Relaxed structures from a DFT study of the reaction H* + H* → H2(g) (recombinative desorption) at two neighbouring top atoms (Ga-H and Ga-H) on H-covered Al0.25Ga0.75N(0001)

They can include metastable forms and reference structures, such as a clean host or a free molecule. Learned potentials proposed many of the starting structures, and made any amorphous part.

A slab (Al12B3F9Ga36H18N48), relaxed in r2SCAN+rVV10 with the first 45 atoms held:
126
Lattice="10.9418 0 0 -5.4709 9.4759 0 0 0 25" pbc="T T F"
F 3.07 1.156 6
F 8.406 2.08 6
F -0.534 3.081 6
F -2.401 4.314 6
F 2.935 5.239 6
F 4.937 6.24 6
F 3.07 7.473 6
F -2.536 8.398 6
F -0.534 9.398 6
B 3.647 0 6.457
B -1.824 3.159 6.457
B 3.647 6.317 6.457
H 9.118 0 6.987
H 0.912 1.579 6.987
H 6.383 1.579 6.987
H 3.647 3.159 6.987
H 0.912 4.738 6.987
H 6.383 4.738 6.987
H -1.824 6.317 6.987
H -4.559 7.897 6.987
H 0.912 7.897 6.987
N 3.647 0 7.997
N 9.118 0 7.997
N 0.912 1.579 7.997
N 6.383 1.579 7.997
N -1.824 3.159 7.997
N 3.647 3.159 7.997
N 0.912 4.738 7.997
N 6.383 4.738 7.997
N -1.824 6.317 7.997
N 3.647 6.317 7.997
N -4.559 7.897 7.997
N 0.912 7.897 7.997
Ga 1.824 0 8.622
Ga 7.295 0 8.622
Ga -0.912 1.579 8.622
Al 4.559 1.579 8.622
Ga 1.824 3.159 8.622
Ga 7.294 3.159 8.622
Ga -0.912 4.738 8.622
Al 4.559 4.738 8.622
Al -3.647 6.317 8.622
Ga 1.824 6.317 8.622
Ga -0.912 7.897 8.622
Ga 4.559 7.897 8.622
N 4.61 1.579 10.514
N 1.824 3.148 10.55
N 4.558 4.741 10.499
N 7.266 6.354 10.501
N 7.322 0.036 10.563
N 10.01 1.536 10.569
N 7.265 3.126 10.573
N -0.919 4.735 10.56
N 1.823 6.322 10.558
N -0.899 7.892 10.561
N 4.577 7.939 10.587
N -3.667 9.438 10.568
Ga 3.651 0.007 11.186
Ga 0.904 1.564 11.2
Al 6.389 1.568 11.183
Ga 9.109 3.143 11.199
Ga 3.662 3.154 11.188
Ga 0.91 4.737 11.208
Ga 6.379 4.744 11.187
Ga -1.84 6.321 11.193
Ga 3.657 6.324 11.198
Ga 0.927 7.912 11.208
Al 6.376 7.896 11.179
Al 3.643 9.473 11.189
N 3.654 0.004 13.142
N 6.406 1.531 13.072
N 0.916 1.59 13.129
N 3.673 3.19 13.122
N 6.335 4.742 13.123
N 0.934 4.773 13.136
N -1.838 6.319 13.122
N 0.963 7.897 13.145
N 6.378 7.888 13.063
N 3.601 9.472 13.074
N -1.826 3.164 13.154
N 3.626 6.275 13.174
Al 1.805 6.321 13.739
Ga 4.563 7.919 13.735
Al 7.299 -0.001 13.765
Ga 10.032 1.545 13.756
Ga 4.59 1.606 13.756
Ga 7.251 3.149 13.751
Ga 1.837 3.167 13.811
Al 4.564 4.72 13.75
Ga -0.895 4.765 13.771
Ga 7.277 6.318 13.809
Ga -0.884 7.874 13.757
Ga -3.675 9.465 13.76
N 4.565 4.727 15.645
N 1.769 6.319 15.641
N 1.845 9.446 15.63
N 10.022 1.527 15.711
N 4.579 1.605 15.708
N 1.806 3.191 15.719
N 7.269 3.154 15.705
N -0.869 4.753 15.732
N -3.646 6.323 15.713
N -0.862 7.878 15.715
N 4.551 7.947 15.698
N -3.668 9.475 15.715
Ga -1.818 3.154 15.999
Ga 3.629 6.326 15.954
Ga -1.813 9.473 16
Al 0.949 7.918 16.348
Al 0.935 4.744 16.385
Al 3.604 9.472 16.372
Ga 6.414 1.528 16.458
Ga 0.918 1.607 16.477
Ga 3.626 3.174 16.464
Ga 6.379 4.758 16.458
Ga -1.839 6.322 16.485
Ga 6.381 7.88 16.481
H 0.969 7.921 17.932
H 9.073 0.011 17.957
H 6.409 1.538 18
H 0.917 1.574 18.02
H 3.692 3.182 18.006
H 6.335 4.728 18.002
H 0.97 4.775 17.97
H -1.842 6.331 18.028
H 6.358 7.895 18.024

A slab (Al12B3F9Ga36H16N48), relaxed in r2SCAN+rVV10 with the first 45 atoms held:
124
Lattice="10.9418 0 0 -5.4709 9.4759 0 0 0 25" pbc="T T F"
F 3.07 1.156 6
F 8.406 2.08 6
F -0.534 3.081 6
F -2.401 4.314 6
F 2.935 5.239 6
F 4.937 6.24 6
F 3.07 7.473 6
F -2.536 8.398 6
F -0.534 9.398 6
B 3.647 0 6.457
B -1.824 3.159 6.457
B 3.647 6.317 6.457
H 9.118 0 6.987
H 0.912 1.579 6.987
H 6.383 1.579 6.987
H 3.647 3.159 6.987
H 0.912 4.738 6.987
H 6.383 4.738 6.987
H -1.824 6.317 6.987
H -4.559 7.897 6.987
H 0.912 7.897 6.987
N 3.647 0 7.997
N 9.118 0 7.997
N 0.912 1.579 7.997
N 6.383 1.579 7.997
N -1.824 3.159 7.997
N 3.647 3.159 7.997
N 0.912 4.738 7.997
N 6.383 4.738 7.997
N -1.824 6.317 7.997
N 3.647 6.317 7.997
N -4.559 7.897 7.997
N 0.912 7.897 7.997
Ga 1.824 0 8.622
Ga 7.295 0 8.622
Ga -0.912 1.579 8.622
Al 4.559 1.579 8.622
Ga 1.824 3.159 8.622
Ga 7.294 3.159 8.622
Ga -0.912 4.738 8.622
Al 4.559 4.738 8.622
Al -3.647 6.317 8.622
Ga 1.824 6.317 8.622
Ga -0.912 7.897 8.622
Ga 4.559 7.897 8.622
N 4.614 1.578 10.512
N 1.822 3.15 10.55
N 4.56 4.743 10.499
N 7.262 6.35 10.504
N 7.326 0.037 10.565
N 10.007 1.535 10.568
N 7.266 3.129 10.577
N -0.929 4.735 10.558
N 1.829 6.33 10.556
N -0.897 7.889 10.56
N 4.574 7.939 10.592
N -3.667 9.434 10.566
Ga 3.653 0.004 11.179
Ga 0.9 1.559 11.191
Al 6.394 1.569 11.185
Ga 9.11 3.139 11.207
Ga 3.668 3.155 11.179
Ga 6.376 4.741 11.2
Ga 0.902 4.751 11.186
Ga -1.845 6.323 11.197
Ga 3.659 6.32 11.206
Ga 0.927 7.917 11.211
Al 6.373 7.891 11.18
Al 3.645 9.474 11.2
N 3.657 0 13.131
N 9.083 0 13.093
N 6.416 1.532 13.072
N 0.918 1.583 13.117
N 3.676 3.185 13.111
N 6.327 4.734 13.145
N 0.916 4.806 13.1
N -1.848 6.325 13.128
N 0.963 7.91 13.149
N 6.372 7.879 13.063
N -1.816 3.155 13.17
N 3.629 6.262 13.191
Ga 4.594 1.597 13.742
Ga 1.82 3.194 13.726
Al 1.803 6.331 13.734
Ga 4.563 7.911 13.749
Ga -3.667 9.457 13.744
Al 7.307 0.005 13.776
Ga -0.888 1.542 13.79
Ga 7.259 3.144 13.764
Al 4.555 4.699 13.784
Ga -0.901 4.772 13.767
Ga 7.27 6.315 13.82
Ga -0.886 7.879 13.767
N 1.755 3.266 15.609
N 1.764 6.341 15.633
N 1.867 9.456 15.644
N 4.597 1.585 15.689
N 7.29 3.148 15.719
N 4.528 4.671 15.717
N -0.887 4.77 15.726
N 7.276 6.31 15.727
N -0.862 7.879 15.728
N 4.546 7.927 15.713
N -3.659 9.448 15.696
N -0.859 1.526 15.788
Ga -1.793 3.15 16.018
Ga 3.619 6.303 15.973
Ga -1.811 9.472 16.049
Al 0.914 4.779 16.352
Al 0.953 7.929 16.352
Al 3.625 9.464 16.4
Ga 6.424 1.531 16.461
Ga 1.072 1.643 16.464
Ga 3.508 3.053 16.469
Ga 6.371 4.733 16.48
Ga -1.853 6.325 16.489
Ga 6.373 7.872 16.485
H 0.971 4.785 17.939
H 0.979 7.928 17.937
H 6.393 1.545 18.005
H 6.349 4.703 18.027
H -1.854 6.333 18.034
H 6.362 7.918 18.029
H 3.617 9.459 17.987

A slab (Al12B3F9Ga36H16N48), relaxed in r2SCAN+rVV10 with the first 45 atoms held:
124
Lattice="10.9418 0 0 -5.4709 9.4759 0 0 0 25" pbc="T T F"
F 3.07 1.156 6
F 8.406 2.08 6
F -0.534 3.081 6
F -2.401 4.314 6
F 2.935 5.239 6
F 4.937 6.24 6
F 3.07 7.473 6
F -2.536 8.398 6
F -0.534 9.398 6
B 3.647 0 6.457
B -1.824 3.159 6.457
B 3.647 6.317 6.457
H 9.118 0 6.987
H 0.912 1.579 6.987
H 6.383 1.579 6.987
H 3.647 3.159 6.987
H 0.912 4.738 6.987
H 6.383 4.738 6.987
H -1.824 6.317 6.987
H -4.559 7.897 6.987
H 0.912 7.897 6.987
N 3.647 0 7.997
N 9.118 0 7.997
N 0.912 1.579 7.997
N 6.383 1.579 7.997
N -1.824 3.159 7.997
N 3.647 3.159 7.997
N 0.912 4.738 7.997
N 6.383 4.738 7.997
N -1.824 6.317 7.997
N 3.647 6.317 7.997
N -4.559 7.897 7.997
N 0.912 7.897 7.997
Ga 1.824 0 8.622
Ga 7.295 0 8.622
Ga -0.912 1.579 8.622
Al 4.559 1.579 8.622
Ga 1.824 3.159 8.622
Ga 7.294 3.159 8.622
Ga -0.912 4.738 8.622
Al 4.559 4.738 8.622
Al -3.647 6.317 8.622
Ga 1.824 6.317 8.622
Ga -0.912 7.897 8.622
Ga 4.559 7.897 8.622
N 4.611 1.579 10.514
N 4.558 4.741 10.499
N 7.265 6.353 10.502
N 7.323 0.036 10.563
N 10.009 1.536 10.569
N 1.824 3.149 10.55
N 7.265 3.126 10.573
N -0.922 4.735 10.559
N 1.824 6.324 10.557
N -0.898 7.892 10.561
N 4.576 7.939 10.588
N -3.667 9.437 10.568
Ga 3.651 0.006 11.185
Ga 0.903 1.563 11.199
Al 6.391 1.568 11.184
Ga 9.109 3.143 11.201
Ga 3.664 3.154 11.186
Ga 0.908 4.741 11.202
Ga 6.379 4.743 11.19
Ga -1.841 6.322 11.195
Ga 3.657 6.323 11.2
Ga 0.927 7.913 11.21
Al 6.375 7.894 11.179
Al 3.643 9.473 11.191
N 3.654 0.003 13.14
N 6.41 1.531 13.073
N 0.916 1.587 13.128
N 3.674 3.188 13.121
N 6.335 4.74 13.127
N 0.929 4.782 13.127
N -1.841 6.321 13.125
N 0.962 7.9 13.147
N 6.376 7.885 13.063
N 3.603 9.471 13.077
N -1.823 3.164 13.157
N 3.625 6.272 13.177
Al 1.804 6.324 13.74
Ga 4.562 7.916 13.739
Al 7.301 0.001 13.77
Ga 10.034 1.544 13.761
Ga 4.593 1.603 13.754
Ga 7.254 3.148 13.755
Ga 1.832 3.175 13.788
Al 4.563 4.717 13.756
Ga -0.896 4.768 13.772
Ga 7.275 6.317 13.814
Ga -0.885 7.876 13.762
Ga -3.673 9.461 13.757
N 1.767 6.324 15.642
N 1.851 9.446 15.635
N 10.025 1.524 15.727
N 4.59 1.595 15.708
N 1.791 3.216 15.695
N 7.275 3.154 15.71
N 4.565 4.723 15.658
N -0.873 4.759 15.733
N -3.649 6.319 15.719
N -0.861 7.877 15.721
N 4.549 7.942 15.703
N -3.663 9.461 15.715
Ga -1.811 3.155 16.007
Ga 3.626 6.32 15.961
Ga -1.811 9.471 16.018
Al 0.928 4.755 16.385
Al 0.95 7.921 16.351
Al 3.608 9.467 16.38
Ga 6.422 1.529 16.462
Ga 0.949 1.614 16.484
Ga 3.604 3.15 16.478
Ga 6.38 4.751 16.466
Ga -1.842 6.324 16.488
Ga 6.376 7.874 16.485
H 0.971 7.924 17.936
H 6.42 1.54 18.005
H 6.342 4.72 18.011
H 0.961 4.788 17.971
H -1.846 6.332 18.032
H 6.353 7.889 18.029
H 3.609 9.474 17.967
